Relaxed structures: R-3m PdCoO2(0001) on P4/mbm Hf3Ge2(100)

15 cells of PdCoO2(0001) on 4 of Hf3Ge2(100), with [5-720] along [01-2]; the film is strained by +0.7% and +0.7% in the plane and +0.0% along its normal. The learned potential PET-MAD placed the film on the substrate, for up to three pairs of terminations. DFT then relaxed up to 6 Å on each side of the interface, with the rest of the substrate held and the rest of the film rigid, and the same atoms of each slab alone.

The interface (30 Co, 32 Ge, 48 Hf, 60 O and 30 Pd atoms), relaxed in r2SCAN+rVV10:
200
Lattice="7.3683 7.0883 0 -7.3683 7.0883 0 0 0 38.4" pbc="T T F"
Ge 0 2.688 6.933
Ge -3.684 9.777 6.933
Ge 0 9.777 6.933
Ge 3.684 9.777 6.933
Hf -1.843 4.573 7.369
Hf 1.841 4.573 7.369
Hf -1.843 11.661 7.369
Hf 1.841 11.661 7.369
Hf -5.528 8.353 8.335
Hf -1.844 8.353 8.335
Hf 1.84 8.353 8.335
Hf 5.524 8.353 8.335
Ge -3.684 6.18 8.522
Ge 0 6.18 8.522
Ge 3.684 6.18 8.522
Ge 0 13.268 8.522
Hf -3.683 3.55 9.587
Hf 0.001 3.55 9.587
Hf 3.685 3.55 9.587
Hf 0.001 10.638 9.587
Ge 0 0.92 10.453
Ge -3.684 8.008 10.453
Ge 0 8.008 10.453
Ge 3.684 8.008 10.453
Hf -5.526 5.891 10.709
Hf -1.842 5.891 10.709
Hf 1.842 5.891 10.709
Hf 5.526 5.89 10.709
Hf -1.842 2.339 11.879
Hf 1.842 2.339 11.879
Hf -1.842 9.428 11.879
Hf 1.842 9.428 11.879
Ge -3.684 4.47 12.159
Ge 0 4.47 12.159
Ge 3.684 4.47 12.159
Ge 0 11.558 12.159
Hf 0 0 13.084
Hf -3.684 7.088 13.084
Hf 0 7.088 13.084
Hf 3.684 7.088 13.084
Ge 0 2.619 14.009
Ge -3.684 9.707 14.009
Ge 0 9.707 14.009
Ge 3.684 9.707 14.009
Hf -1.842 4.749 14.289
Hf 1.842 4.749 14.289
Hf -1.842 11.837 14.289
Hf 1.842 11.837 14.289
Hf -5.527 8.297 15.415
Hf -1.847 8.31 15.438
Hf 1.841 8.317 15.417
Hf 5.53 8.31 15.438
Ge -3.677 6.161 15.713
Ge 0.007 6.17 15.697
Ge 3.676 6.17 15.697
Ge -0.008 13.248 15.714
Hf -3.676 3.564 16.619
Hf -0.009 10.652 16.621
Hf 0.067 3.557 16.669
Hf 3.613 3.557 16.672
Ge 0.045 0.899 17.57
Ge -3.734 7.992 17.573
Ge 0.02 8.073 17.563
Ge 3.66 8.074 17.561
Hf -5.527 5.825 17.811
Hf -1.774 5.906 17.81
Hf 1.84 5.935 17.832
Hf 5.45 5.9 17.815
Hf -1.768 2.346 18.991
Hf -1.917 9.431 18.999
Hf 1.836 9.623 18.99
Hf 1.834 2.3 19.173
Ge -3.513 4.432 19.281
Ge 0.062 4.427 19.343
Ge -0.173 11.519 19.284
Ge 3.61 4.419 19.35
Hf -3.605 7.011 20.175
Hf 7.282 7.009 20.176
Hf 0.11 7.233 20.179
Hf 3.576 7.233 20.175
Pd 1.842 11.962 20.661
Pd -0.588 9.943 21.248
Pd 4.28 9.932 21.235
Pd -0.379 2.266 21.375
Pd -3.299 9.357 21.378
Pd 1.849 3.614 21.457
Pd -0.605 4.955 21.601
Pd 4.305 4.962 21.599
Pd 1.85 8.853 21.582
Pd 1.843 6.174 21.727
Pd -5.529 7.791 21.697
Pd -1.562 7.52 21.912
Pd 5.241 7.524 21.916
Pd -3.264 5.326 21.972
Pd -0.402 12.43 21.988
O -0.604 2.064 23.71
O -3.078 3.463 23.715
O 1.84 3.488 23.718
O -0.631 4.906 23.742
O 4.308 4.906 23.742
O 1.838 9.13 23.735
O -3.078 9.152 23.711
O -0.613 10.542 23.713
O 1.839 11.981 23.749
O -3.085 6.297 23.795
O 1.832 6.313 23.794
O -5.533 7.72 23.774
O -0.624 7.711 23.802
O 4.306 7.712 23.808
O -0.625 13.396 23.802
Co 0.203 0.656 24.714
Co 0.206 3.474 24.681
Co -2.257 4.879 24.725
Co 2.659 4.885 24.706
Co -4.729 6.297 24.727
Co 0.191 6.306 24.734
Co -2.262 7.74 24.736
Co 2.655 7.733 24.724
Co 0.202 9.147 24.705
Co -4.707 9.156 24.692
Co 5.12 9.153 24.708
Co -2.247 10.555 24.683
Co 2.658 10.56 24.687
Co 0.213 11.962 24.727
Co 5.106 6.302 24.758
O 3.483 3.473 25.649
O 1.022 2.07 25.653
O -1.425 3.474 25.654
O -3.897 4.877 25.665
O 1.024 4.878 25.66
O -6.357 6.309 25.672
O -1.447 6.305 25.677
O 3.468 6.303 25.676
O -3.905 7.74 25.666
O 1.017 7.73 25.671
O 5.938 7.737 25.673
O 3.483 9.149 25.661
O -1.44 9.153 25.66
O 1.028 10.553 25.657
O -1.435 11.955 25.669
Pd 1.02 2.054 27.655
Pd -1.436 3.472 27.655
Pd 3.476 3.472 27.655
Pd -3.892 4.889 27.655
Pd 1.02 4.889 27.655
Pd -6.348 6.307 27.655
Pd -1.436 6.307 27.655
Pd 3.476 6.307 27.655
Pd -3.892 7.725 27.655
Pd 1.02 7.725 27.655
Pd 5.932 7.725 27.655
Pd -1.436 9.142 27.655
Pd 3.476 9.142 27.655
Pd 1.02 10.56 27.655
Pd -1.436 11.978 27.655
O 1.021 2.055 29.619
O -1.435 3.472 29.619
O 3.477 3.472 29.619
O -3.891 4.89 29.619
O 1.021 4.89 29.619
O -6.347 6.308 29.619
O -1.435 6.308 29.619
O 3.477 6.308 29.619
O -3.891 7.725 29.619
O 1.021 7.725 29.619
O 5.933 7.725 29.619
O -1.435 9.143 29.619
O 3.477 9.143 29.619
O 1.021 10.561 29.619
O -1.435 11.978 29.619
Co -0.617 2.054 30.596
Co -3.073 3.472 30.596
Co 1.839 3.472 30.596
Co -0.617 4.89 30.596
Co 4.295 4.89 30.596
Co -3.073 6.307 30.596
Co 1.839 6.307 30.596
Co -5.529 7.725 30.596
Co -0.617 7.725 30.596
Co 4.295 7.725 30.596
Co -3.073 9.143 30.596
Co 1.839 9.143 30.596
Co -0.617 10.56 30.596
Co 1.839 11.978 30.596
Co -0.617 13.396 30.596
O 0.201 0.636 31.453
O 0.201 3.471 31.453
O -2.255 4.889 31.453
O 2.657 4.889 31.453
O -4.711 6.307 31.453
O 0.201 6.307 31.453
O 5.113 6.307 31.453
O -2.255 7.725 31.453
O 2.657 7.724 31.453
O -4.711 9.142 31.453
O 0.201 9.142 31.453
O 5.113 9.142 31.453
O -2.255 10.56 31.453
O 2.657 10.56 31.453
O 0.201 11.977 31.453

The strained slab of R-3m PdCoO2(0001) alone (30 Co, 60 O and 30 Pd atoms), relaxed in r2SCAN+rVV10:
120
Lattice="7.3683 7.0883 0 -7.3683 7.0883 0 0 0 23.04" pbc="T T F"
Pd -0.612 2.076 6.649
Pd -3.068 3.494 6.649
Pd 1.844 3.494 6.649
Pd -0.612 4.911 6.65
Pd 4.3 4.911 6.65
Pd -3.068 6.329 6.649
Pd 1.844 6.329 6.649
Pd -5.524 7.746 6.65
Pd -0.612 7.747 6.649
Pd 4.3 7.747 6.65
Pd -3.068 9.164 6.649
Pd 1.844 9.164 6.65
Pd -0.612 10.582 6.649
Pd 1.844 11.999 6.649
Pd -0.612 13.417 6.649
O -0.625 2.072 8.686
O -3.081 3.49 8.686
O 1.832 3.49 8.686
O -0.624 4.908 8.686
O 4.288 4.907 8.686
O -3.08 6.325 8.686
O 1.831 6.325 8.686
O -5.537 7.743 8.687
O -0.625 7.743 8.686
O 4.288 7.743 8.686
O -3.08 9.161 8.686
O 1.832 9.161 8.687
O -0.624 10.579 8.686
O 1.831 11.996 8.686
O -0.624 13.414 8.686
Co 0.194 0.654 9.636
Co 0.194 3.49 9.636
Co -2.262 4.907 9.636
Co 2.65 4.908 9.636
Co -4.718 6.325 9.636
Co 0.194 6.325 9.636
Co 5.106 6.325 9.636
Co -2.262 7.743 9.636
Co 2.65 7.742 9.636
Co -4.718 9.161 9.636
Co 0.194 9.16 9.636
Co 5.106 9.161 9.636
Co -2.262 10.578 9.636
Co 2.65 10.578 9.636
Co 0.194 11.996 9.636
O 1.013 2.072 10.591
O -1.443 3.49 10.591
O 3.469 3.49 10.591
O -3.899 4.908 10.591
O 1.013 4.907 10.591
O -6.355 6.325 10.591
O -1.443 6.325 10.591
O 3.469 6.325 10.591
O -3.9 7.742 10.591
O 1.013 7.743 10.591
O 5.925 7.743 10.591
O -1.443 9.16 10.591
O 3.469 9.16 10.591
O 1.013 10.578 10.591
O -1.443 11.996 10.591
Pd 1.013 2.073 12.59
Pd -1.443 3.49 12.59
Pd 3.469 3.49 12.59
Pd -3.899 4.908 12.59
Pd 1.013 4.908 12.59
Pd -6.355 6.326 12.59
Pd -1.443 6.326 12.59
Pd 3.469 6.326 12.59
Pd -3.899 7.743 12.59
Pd 1.013 7.743 12.59
Pd 5.925 7.743 12.59
Pd -1.443 9.161 12.59
Pd 3.469 9.161 12.59
Pd 1.013 10.579 12.59
Pd -1.443 11.996 12.59
O 1.014 2.073 14.554
O -1.442 3.491 14.554
O 3.47 3.491 14.554
O -3.898 4.909 14.554
O 1.014 4.909 14.554
O -6.354 6.326 14.554
O -1.442 6.326 14.554
O 3.47 6.326 14.554
O -3.898 7.744 14.554
O 1.014 7.744 14.554
O 5.926 7.744 14.554
O -1.442 9.162 14.554
O 3.47 9.162 14.554
O 1.014 10.579 14.554
O -1.442 11.997 14.554
Co -0.624 2.073 15.531
Co -3.08 3.491 15.531
Co 1.832 3.49 15.531
Co -0.624 4.908 15.531
Co 4.288 4.908 15.531
Co -3.08 6.326 15.531
Co 1.832 6.326 15.531
Co -5.536 7.744 15.531
Co -0.624 7.744 15.531
Co 4.288 7.744 15.531
Co -3.08 9.161 15.531
Co 1.832 9.161 15.531
Co -0.624 10.579 15.531
Co 1.832 11.996 15.531
Co -0.624 13.414 15.531
O 0.194 0.655 16.389
O 0.194 3.49 16.389
O -2.262 4.908 16.389
O 2.65 4.908 16.389
O -4.718 6.325 16.389
O 0.194 6.325 16.389
O 5.106 6.325 16.389
O -2.262 7.743 16.389
O 2.65 7.743 16.389
O -4.718 9.161 16.389
O 0.194 9.161 16.389
O 5.106 9.161 16.389
O -2.262 10.578 16.389
O 2.65 10.578 16.389
O 0.194 11.996 16.389

The interface (30 Co, 32 Ge, 48 Hf, 60 O and 30 Pd atoms), relaxed in r2SCAN+rVV10:
200
Lattice="7.3683 7.0883 0 -7.3683 7.0883 0 0 0 38.4" pbc="T T F"
Ge 0 2.688 6.877
Ge -3.684 9.777 6.877
Ge 0 9.777 6.877
Ge 3.684 9.777 6.877
Hf -1.843 4.573 7.313
Hf 1.841 4.573 7.313
Hf -1.843 11.661 7.313
Hf 1.841 11.661 7.313
Hf -5.528 8.353 8.279
Hf -1.844 8.353 8.279
Hf 1.84 8.353 8.279
Hf 5.524 8.353 8.279
Ge -3.684 6.18 8.466
Ge 0 6.18 8.466
Ge 3.684 6.18 8.466
Ge 0 13.268 8.466
Hf -3.683 3.55 9.531
Hf 0.001 3.55 9.531
Hf 3.685 3.55 9.531
Hf 0.001 10.638 9.531
Ge 0 0.92 10.397
Ge -3.684 8.008 10.397
Ge 0 8.008 10.397
Ge 3.684 8.008 10.397
Hf -5.526 5.891 10.654
Hf -1.842 5.891 10.654
Hf 1.842 5.891 10.654
Hf 5.526 5.89 10.654
Hf -1.842 2.339 11.824
Hf 1.842 2.339 11.824
Hf -1.842 9.428 11.824
Hf 1.842 9.428 11.824
Ge -3.684 4.47 12.103
Ge 0 4.47 12.103
Ge 3.684 4.47 12.103
Ge 0 11.558 12.103
Hf 0 0 13.028
Hf -3.684 7.088 13.028
Hf 0 7.088 13.028
Hf 3.684 7.088 13.028
Ge 0 2.619 13.954
Ge -3.684 9.707 13.954
Ge 0 9.707 13.954
Ge 3.684 9.707 13.954
Hf -1.842 4.749 14.233
Hf 1.842 4.749 14.233
Hf -1.842 11.837 14.233
Hf 1.842 11.837 14.233
Hf -5.564 8.317 15.414
Hf -1.841 8.311 15.407
Hf 1.877 8.318 15.424
Hf 5.528 8.326 15.495
Ge -3.678 6.191 15.644
Ge -0.002 6.191 15.649
Ge -0.004 13.29 15.65
Ge 3.686 6.201 15.653
Hf 3.667 3.547 16.46
Hf 0.014 10.636 16.458
Hf -3.658 3.554 16.583
Hf -0.02 3.556 16.591
Ge -3.841 8.183 17.564
Ge 0.146 8.194 17.589
Hf 5.537 5.831 17.714
Hf -5.508 5.941 17.748
Ge -0.008 1.011 17.803
Hf 1.819 5.964 17.76
Hf -1.836 6.116 17.785
Ge 3.716 8.108 17.802
Ge 3.526 4.282 18.95
Ge 0.17 11.354 18.955
Ge -3.575 4.571 19.097
Ge -0.073 4.57 19.113
Hf -1.814 2.449 19.51
Hf -1.84 9.774 19.463
O -1.86 7.563 19.69
Hf 1.609 2.539 19.784
Hf 2.13 9.644 19.773
Hf 3.85 6.528 20.231
Hf -3.783 7.142 20.159
Hf 0.073 7.173 20.228
Hf -0.14 13.619 20.265
O -4.296 8.916 21.433
O 0.715 8.864 21.437
O -1.796 1.975 21.517
O -1.8 10.306 21.482
O 0.81 3.28 21.615
O 5.554 6.25 21.604
O 3.014 10.359 21.6
O -1.802 4.797 21.735
O 3.186 4.909 21.715
O -6.683 7.643 21.733
O 0.601 12 21.672
O -4.274 6.16 21.811
O 0.685 6.155 21.808
O 3.109 7.617 21.775
Co -0.945 3.382 22.636
Co -1.006 8.91 22.629
Co -3.402 10.421 22.595
Co 1.53 1.924 22.718
Co -3.421 4.729 22.689
Co 1.537 4.748 22.703
Co -1.016 6.202 22.748
Co 6.383 7.664 22.72
Co 3.93 9.048 22.689
Co 1.434 10.445 22.651
Co -1.003 11.834 22.653
Co -5.905 6.181 22.772
Co 3.95 6.194 22.845
Co -3.349 7.564 22.774
Co 1.485 7.598 22.764
O -0.125 1.964 23.629
O -2.576 3.347 23.599
O 2.382 3.335 23.603
O -0.112 4.711 23.636
O 4.768 4.691 23.625
O -0.178 7.615 23.65
O -2.577 9.004 23.58
O 2.282 9.061 23.63
O -0.191 10.425 23.57
O 2.258 11.802 23.635
O -0.224 13.279 23.64
O -2.607 6.152 23.666
O 2.295 6.176 23.708
O -5.056 7.603 23.686
O 4.776 7.678 23.677
Pd -0.136 1.939 25.639
Pd 2.339 3.342 25.631
Pd -2.595 3.353 25.629
Pd -0.136 4.744 25.638
Pd 4.766 4.736 25.638
Pd -0.159 7.607 25.649
Pd -2.592 9.01 25.625
Pd 2.294 9.037 25.639
Pd -0.167 10.435 25.613
Pd 2.274 11.831 25.639
Pd -0.184 13.275 25.641
Pd -2.609 6.167 25.656
Pd 2.304 6.179 25.67
Pd -5.058 7.598 25.658
Pd 4.771 7.64 25.66
O -0.15 1.929 27.63
O -2.606 3.347 27.63
O 2.306 3.347 27.63
O -0.15 4.765 27.63
O 4.763 4.765 27.63
O -2.606 6.182 27.63
O 2.307 6.182 27.63
O -5.062 7.6 27.63
O -0.15 7.6 27.63
O 4.763 7.6 27.63
O -2.606 9.018 27.63
O 2.306 9.018 27.63
O -0.15 10.435 27.63
O 2.306 11.853 27.63
O -0.15 13.271 27.63
Co -1.788 1.929 28.578
Co 0.668 3.346 28.578
Co -1.788 4.764 28.578
Co 3.124 4.764 28.578
Co -4.244 6.182 28.578
Co 0.668 6.182 28.578
Co 5.58 6.182 28.578
Co -6.7 7.599 28.578
Co -1.788 7.599 28.578
Co 3.124 7.599 28.578
Co -4.244 9.017 28.578
Co 0.668 9.017 28.578
Co -1.788 10.435 28.578
Co 3.124 10.435 28.578
Co 0.668 11.852 28.578
O 1.487 1.928 29.509
O -0.969 3.346 29.509
O -3.425 4.764 29.509
O 1.487 4.763 29.509
O -5.881 6.181 29.509
O -0.969 6.181 29.509
O 3.943 6.181 29.509
O -3.425 7.599 29.509
O 1.487 7.599 29.509
O 6.399 7.599 29.509
O -0.969 9.016 29.509
O 3.943 9.016 29.509
O -3.425 10.434 29.509
O 1.487 10.434 29.509
O -0.969 11.852 29.509
Pd 1.497 1.938 31.569
Pd -0.959 3.356 31.569
Pd -3.415 4.774 31.569
Pd 1.497 4.774 31.569
Pd -5.871 6.191 31.569
Pd -0.959 6.191 31.569
Pd 3.953 6.191 31.569
Pd -3.415 7.609 31.569
Pd 1.497 7.609 31.569
Pd 6.409 7.609 31.569
Pd -0.959 9.027 31.569
Pd 3.953 9.027 31.569
Pd -3.415 10.444 31.569
Pd 1.497 10.444 31.569
Pd -0.959 11.862 31.569

The strained slab of R-3m PdCoO2(0001) alone (30 Co, 60 O and 30 Pd atoms), relaxed in r2SCAN+rVV10:
120
Lattice="7.3683 7.0883 0 -7.3683 7.0883 0 0 0 23.04" pbc="T T F"
O -1.774 1.955 6.622
O 0.682 3.373 6.622
O -1.774 4.791 6.622
O 3.138 4.79 6.622
O -4.23 6.208 6.622
O 0.682 6.208 6.622
O 5.594 6.208 6.622
O -6.686 7.626 6.622
O -1.774 7.626 6.622
O 3.138 7.626 6.622
O -4.23 9.044 6.622
O 0.682 9.043 6.622
O -1.774 10.461 6.622
O 3.138 10.461 6.622
O 0.682 11.879 6.622
Co 1.5 1.955 7.499
Co -0.955 3.373 7.499
Co -3.412 4.79 7.499
Co 1.5 4.79 7.499
Co -5.868 6.208 7.499
Co -0.956 6.208 7.499
Co 3.957 6.208 7.499
Co -3.412 7.626 7.499
Co 1.5 7.626 7.499
Co 6.413 7.626 7.499
Co -0.956 9.043 7.499
Co 3.957 9.043 7.499
Co -3.412 10.461 7.499
Co 1.501 10.461 7.499
Co -0.956 11.879 7.499
O -0.137 1.955 8.477
O -2.593 3.373 8.477
O 2.319 3.373 8.477
O -0.137 4.79 8.477
O 4.775 4.79 8.477
O -2.593 6.208 8.477
O 2.319 6.208 8.477
O -5.049 7.626 8.477
O -0.137 7.626 8.477
O 4.776 7.626 8.477
O -2.593 9.044 8.477
O 2.319 9.043 8.477
O -0.137 10.461 8.477
O 2.319 11.879 8.477
O -0.137 13.296 8.477
Pd -0.138 1.955 10.454
Pd -2.594 3.373 10.454
Pd 2.318 3.373 10.454
Pd -0.138 4.79 10.454
Pd 4.774 4.79 10.454
Pd -2.594 6.208 10.454
Pd 2.318 6.208 10.454
Pd -5.05 7.626 10.454
Pd -0.138 7.625 10.454
Pd 4.774 7.626 10.454
Pd -2.594 9.043 10.454
Pd 2.318 9.043 10.454
Pd -0.138 10.461 10.454
Pd 2.318 11.879 10.454
Pd -0.138 13.296 10.454
O -0.138 1.953 12.452
O -2.594 3.371 12.452
O 2.318 3.371 12.452
O -0.138 4.789 12.452
O 4.774 4.789 12.452
O -2.594 6.206 12.452
O 2.318 6.206 12.452
O -5.05 7.624 12.452
O -0.138 7.624 12.452
O 4.774 7.624 12.452
O -2.594 9.042 12.452
O 2.318 9.042 12.452
O -0.138 10.459 12.452
O 2.318 11.877 12.452
O -0.138 13.295 12.452
Co -1.776 1.953 13.4
Co 0.68 3.37 13.4
Co -1.776 4.788 13.4
Co 3.136 4.788 13.4
Co -4.232 6.206 13.4
Co 0.68 6.206 13.4
Co 5.592 6.206 13.4
Co -6.688 7.623 13.4
Co -1.776 7.623 13.4
Co 3.136 7.623 13.4
Co -4.232 9.041 13.4
Co 0.68 9.041 13.4
Co -1.776 10.459 13.4
Co 3.136 10.459 13.4
Co 0.68 11.876 13.4
O 1.498 1.952 14.331
O -0.958 3.37 14.331
O -3.414 4.788 14.331
O 1.498 4.787 14.331
O -5.87 6.205 14.331
O -0.958 6.205 14.331
O 3.955 6.205 14.331
O -3.414 7.623 14.331
O 1.498 7.623 14.331
O 6.411 7.623 14.331
O -0.958 9.04 14.331
O 3.955 9.04 14.331
O -3.414 10.458 14.331
O 1.498 10.458 14.331
O -0.958 11.876 14.331
Pd 1.508 1.962 16.391
Pd -0.948 3.38 16.391
Pd -3.404 4.798 16.391
Pd 1.508 4.798 16.391
Pd -5.86 6.215 16.391
Pd -0.948 6.215 16.391
Pd 3.965 6.215 16.391
Pd -3.404 7.633 16.391
Pd 1.508 7.633 16.391
Pd 6.421 7.633 16.391
Pd -0.948 9.051 16.391
Pd 3.964 9.051 16.391
Pd -3.404 10.468 16.391
Pd 1.508 10.468 16.391
Pd -0.948 11.886 16.391

The interface (30 Co, 32 Ge, 48 Hf, 60 O and 30 Pd atoms), relaxed in r2SCAN+rVV10:
200
Lattice="7.3683 7.0883 0 -7.3683 7.0883 0 0 0 38.4" pbc="T T F"
Hf -0.002 0.029 6.866
Hf -3.686 7.117 6.866
Hf -0.002 7.117 6.866
Hf 3.682 7.117 6.866
Ge -0.003 2.677 7.627
Ge -3.687 9.765 7.627
Ge -0.002 9.765 7.627
Ge 3.682 9.765 7.627
Hf -1.845 4.726 7.97
Hf 1.84 4.726 7.97
Hf -1.844 11.814 7.97
Hf 1.84 11.814 7.97
Hf -5.528 8.298 9.076
Hf -1.844 8.298 9.076
Hf 1.84 8.298 9.076
Hf 5.525 8.298 9.076
Ge -3.684 6.151 9.387
Ge 0 6.151 9.387
Ge 3.684 6.151 9.387
Ge 0 13.24 9.387
Hf -0.001 3.543 10.306
Hf 3.683 3.542 10.306
Hf -0.001 10.631 10.306
Hf 3.683 10.631 10.306
Ge 0.001 0.924 11.229
Ge -3.683 8.013 11.229
Ge 0.001 8.013 11.229
Ge 3.685 8.013 11.229
Hf -5.527 5.89 11.517
Hf -1.843 5.89 11.517
Hf 1.841 5.89 11.517
Hf 5.525 5.89 11.517
Hf -1.842 2.339 12.642
Hf 1.842 2.339 12.642
Hf -1.842 9.428 12.642
Hf 1.842 9.428 12.642
Ge -3.684 4.47 12.921
Ge 0 4.47 12.921
Ge 3.684 4.47 12.921
Ge 0 11.558 12.921
Hf 0 0 13.847
Hf -3.684 7.088 13.847
Hf 0 7.088 13.847
Hf 3.684 7.088 13.847
Ge 0 2.619 14.772
Ge -3.684 9.707 14.772
Ge 0 9.707 14.772
Ge 3.684 9.707 14.772
Hf -1.837 4.766 15.079
Hf 1.836 4.766 15.079
Hf -1.848 11.835 15.078
Hf 1.847 11.833 15.076
Hf -5.508 8.272 16.121
Hf 5.506 8.272 16.122
Hf -1.836 8.259 16.169
Hf 1.832 8.259 16.172
Ge -3.68 6.128 16.506
Ge -0.001 6.139 16.533
Ge 3.677 6.129 16.507
Ge 0 13.221 16.462
Hf -0.004 3.568 17.409
Hf -3.628 10.595 17.407
Hf 3.631 10.594 17.407
Hf -0.005 10.601 17.46
Ge 0 0.984 18.083
Ge -3.72 7.944 18.207
Ge 3.715 7.944 18.211
Ge -0.007 7.921 18.254
Hf -5.597 5.886 18.665
Hf 5.597 5.893 18.664
Hf -1.865 5.876 18.958
Hf 1.851 5.875 18.956
Hf -1.832 2.235 19.697
Hf 1.833 2.247 19.688
Hf -1.881 9.072 19.792
Hf 1.865 9.07 19.786
Ge -3.864 4.223 19.984
Ge 3.862 4.237 19.984
Ge -0.006 4.219 20.088
Ge -0.008 11.154 20.287
Pd 0.007 0.151 20.356
Pd -4.814 6.197 21.254
Pd 4.824 6.207 21.256
Pd -2.285 7.189 21.52
Pd 2.286 7.188 21.516
Pd -2.206 4.393 21.678
Pd 2.208 4.387 21.679
Pd 0.003 5.938 21.686
Pd -0.001 8.786 21.74
Pd 0.005 2.488 21.815
Pd -4.29 8.881 21.781
Pd 4.278 8.889 21.787
Pd 2.09 10.635 21.848
Pd -2.092 10.645 21.856
Pd 0.014 12.582 22.148
O -0.024 0.167 23.822
O -2.451 4.456 23.818
O 2.418 4.455 23.814
O -4.925 5.891 23.819
O -0.01 5.906 23.821
O 4.897 5.887 23.808
O -2.463 7.305 23.803
O 2.438 7.305 23.8
O -4.914 8.713 23.842
O 4.893 8.715 23.843
O -0.023 3.026 23.859
O -0.013 8.721 23.873
O -2.462 10.143 23.883
O 2.42 10.146 23.878
O -0.02 11.544 23.946
Co 0.801 1.612 24.786
Co -1.654 3.041 24.801
Co -4.101 4.476 24.788
Co 0.803 4.464 24.786
Co -1.648 5.887 24.776
Co 3.26 5.888 24.761
Co -4.101 7.292 24.777
Co 0.809 7.296 24.791
Co 5.714 7.285 24.778
Co -1.656 8.709 24.803
Co 3.257 8.708 24.793
Co -4.121 10.134 24.8
Co 0.805 10.124 24.843
Co -1.667 11.562 24.835
Co 0.822 12.976 24.838
O -0.832 1.616 25.744
O 1.611 3.042 25.743
O -0.834 4.467 25.743
O 4.053 4.476 25.747
O -3.278 5.883 25.737
O 1.624 5.877 25.736
O -5.728 7.307 25.747
O -0.834 7.292 25.745
O 4.072 7.293 25.735
O -3.292 8.716 25.747
O 4.079 10.133 25.746
O 1.632 8.699 25.756
O -0.845 10.126 25.771
O 1.647 11.555 25.767
O -0.838 12.981 25.763
Pd -0.834 1.628 27.739
Pd 1.622 3.045 27.739
Pd -0.834 4.463 27.739
Pd 4.079 4.463 27.739
Pd -3.29 5.88 27.739
Pd 1.622 5.88 27.739
Pd -5.746 7.298 27.739
Pd -0.834 7.298 27.739
Pd 4.079 7.298 27.739
Pd -3.29 8.716 27.739
Pd 1.623 8.716 27.739
Pd -0.834 10.133 27.739
Pd 4.079 10.133 27.739
Pd 1.622 11.551 27.739
Pd -0.834 12.969 27.739
O -0.832 1.628 29.703
O 1.624 3.046 29.703
O -0.833 4.464 29.703
O 4.08 4.464 29.703
O -3.289 5.881 29.703
O 1.624 5.881 29.703
O -5.745 7.299 29.703
O -0.832 7.299 29.703
O 4.08 7.299 29.703
O -3.289 8.717 29.703
O 1.624 8.717 29.703
O -0.832 10.134 29.703
O 4.08 10.134 29.703
O 1.624 11.552 29.703
O -0.832 12.97 29.703
Co -0.015 0.21 30.68
Co -0.015 3.046 30.68
Co -2.471 4.463 30.68
Co 2.441 4.463 30.68
Co -4.927 5.881 30.68
Co -0.015 5.881 30.68
Co 4.897 5.881 30.68
Co -2.471 7.299 30.68
Co 2.441 7.298 30.68
Co -4.927 8.716 30.68
Co -0.015 8.716 30.68
Co 4.897 8.716 30.68
Co -2.471 10.134 30.68
Co 2.441 10.134 30.68
Co -0.015 11.552 30.68
O 0.803 1.627 31.537
O -1.653 3.045 31.537
O -4.109 4.463 31.537
O 0.803 4.463 31.537
O -1.653 5.88 31.537
O 3.259 5.88 31.537
O -4.109 7.298 31.537
O 0.803 7.298 31.537
O 5.716 7.298 31.537
O -1.653 8.716 31.537
O 3.259 8.716 31.537
O -4.109 10.133 31.537
O 0.804 10.133 31.537
O -1.653 11.551 31.537
O 0.804 12.969 31.537
